Relaxed structures: MgY2

Biaxial strain was applied to MgY2 in the (100) plane. Positive strain is tensile. The atoms and the rest of the lattice relaxed, so that the only stress is the imposed one.

MgY2 (I4/mmm), relaxed in LDA (GPAW):
{"group": "I4/mmm", "cell": {"a": 3.61, "c": 12.41}, "sites": [["Mg", "2a", 0, 0, 0], ["Y", "4e", 0, 0, 0.3424]]}

MgY2 (I4/mmm), relaxed in r2SCAN+SOC (our DFT code):
{"group": "I4/mmm", "cell": {"a": 3.758, "c": 12.614}, "sites": [["Mg", "2a", 0, 0, 0], ["Y", "4e", 0, 0, 0.3475]]}

MgY2 (I4/mmm), relaxed in HSE06 (our DFT code):
{"group": "I4/mmm", "cell": {"a": 3.753, "c": 12.71}, "sites": [["Mg", "2a", 0, 0, 0], ["Y", "4e", 0, 0, 0.3498]]}

MgY2 (I4/mmm), +0.75% biaxial strain in the (100) plane, relaxed in r2SCAN (our DFT code):
{"group": "Immm", "cell": {"a": 3.734, "b": 3.787, "c": 12.707}, "sites": [["Mg", "2a", 0, 0, 0], ["Y", "4i", 0, 0, 0.3475]]}

MgY2 (I4/mmm), +0.75% biaxial strain in the (100) plane, relaxed in PBEsol (our DFT code):
{"group": "Immm", "cell": {"a": 3.656, "b": 3.71, "c": 12.527}, "sites": [["Mg", "2a", 0, 0, 0], ["Y", "4i", 0, 0, 0.3438]]}

MgY2 (I4/mmm), +0.75% biaxial strain in the (100) plane, relaxed in r2SCAN+SOC (our DFT code):
{"group": "Immm", "cell": {"a": 3.733, "b": 3.786, "c": 12.71}, "sites": [["Mg", "2a", 0, 0, 0], ["Y", "4i", 0, 0, 0.3475]]}

MgY2 (I4/mmm), +0.75% biaxial strain in the (100) plane, relaxed in HSE06 (our DFT code):
{"group": "Immm", "cell": {"a": 3.73, "b": 3.781, "c": 12.805}, "sites": [["Mg", "2a", 0, 0, 0], ["Y", "4i", 0, 0, 0.3497]]}

MgY2 (I4/mmm), +1.5% biaxial strain in the (100) plane, relaxed in r2SCAN (our DFT code):
{"group": "Immm", "cell": {"a": 3.709, "b": 3.815, "c": 12.802}, "sites": [["Mg", "2a", 0, 0, 0], ["Y", "4i", 0, 0, 0.3475]]}

MgY2 (I4/mmm), +1.5% biaxial strain in the (100) plane, relaxed in PBEsol (our DFT code):
{"group": "Immm", "cell": {"a": 3.631, "b": 3.738, "c": 12.62}, "sites": [["Mg", "2a", 0, 0, 0], ["Y", "4i", 0, 0, 0.3436]]}

MgY2 (I4/mmm), +1.5% biaxial strain in the (100) plane, relaxed in r2SCAN+SOC (our DFT code):
{"group": "Immm", "cell": {"a": 3.709, "b": 3.815, "c": 12.805}, "sites": [["Mg", "2a", 0, 0, 0], ["Y", "4i", 0, 0, 0.3475]]}

MgY2 (I4/mmm), +1.5% biaxial strain in the (100) plane, relaxed in HSE06 (our DFT code):
{"group": "Immm", "cell": {"a": 3.709, "b": 3.809, "c": 12.901}, "sites": [["Mg", "2a", 0, 0, 0], ["Y", "4i", 0, 0, 0.3497]]}

MgY2 (I4/mmm), +2.25% biaxial strain in the (100) plane, relaxed in r2SCAN (our DFT code):
{"group": "Immm", "cell": {"a": 3.685, "b": 3.843, "c": 12.896}, "sites": [["Mg", "2a", 0, 0, 0], ["Y", "4i", 0, 0, 0.3474]]}

MgY2 (I4/mmm), +2.25% biaxial strain in the (100) plane, relaxed in PBEsol (our DFT code):
{"group": "Immm", "cell": {"a": 3.605, "b": 3.766, "c": 12.713}, "sites": [["Mg", "2a", 0, 0, 0], ["Y", "4i", 0, 0, 0.3434]]}

MgY2 (I4/mmm), +2.25% biaxial strain in the (100) plane, relaxed in LDA (GPAW):
{"group": "Immm", "cell": {"a": 3.532, "b": 3.692, "c": 12.687}, "sites": [["Mg", "2a", 0, 0, 0], ["Y", "4i", 0, 0, 0.3417]]}

MgY2 (I4/mmm), +2.25% biaxial strain in the (100) plane, relaxed in r2SCAN+SOC (our DFT code):
{"group": "Immm", "cell": {"a": 3.685, "b": 3.843, "c": 12.899}, "sites": [["Mg", "2a", 0, 0, 0], ["Y", "4i", 0, 0, 0.3474]]}

MgY2 (I4/mmm), +2.25% biaxial strain in the (100) plane, relaxed in HSE06 (our DFT code):
{"group": "Immm", "cell": {"a": 3.69, "b": 3.837, "c": 12.996}, "sites": [["Mg", "2a", 0, 0, 0], ["Y", "4i", 0, 0, 0.3496]]}

MgY2 (I4/mmm), +2.25% biaxial strain in the (100) plane, other dimensions held, relaxed in r2SCAN (our DFT code):
{"group": "Immm", "cell": {"a": 3.759, "b": 3.843, "c": 12.896}, "sites": [["Mg", "2a", 0, 0, 0], ["Y", "4i", 0, 0, 0.3477]]}

MgY2 (I4/mmm), +2.25% biaxial strain in the (100) plane, other dimensions held, relaxed in PBEsol (our DFT code):
{"group": "Immm", "cell": {"a": 3.683, "b": 3.766, "c": 12.713}, "sites": [["Mg", "2a", 0, 0, 0], ["Y", "4i", 0, 0, 0.3437]]}

MgY2 (I4/mmm), +2.25% biaxial strain in the (100) plane, other dimensions held, relaxed in r2SCAN+SOC (our DFT code):
{"group": "Immm", "cell": {"a": 3.758, "b": 3.843, "c": 12.899}, "sites": [["Mg", "2a", 0, 0, 0], ["Y", "4i", 0, 0, 0.3477]]}

MgY2 (I4/mmm), +2.25% biaxial strain in the (100) plane, other dimensions held, relaxed in HSE06 (our DFT code):
{"group": "Immm", "cell": {"a": 3.753, "b": 3.837, "c": 12.996}, "sites": [["Mg", "2a", 0, 0, 0], ["Y", "4i", 0, 0, 0.3496]]}
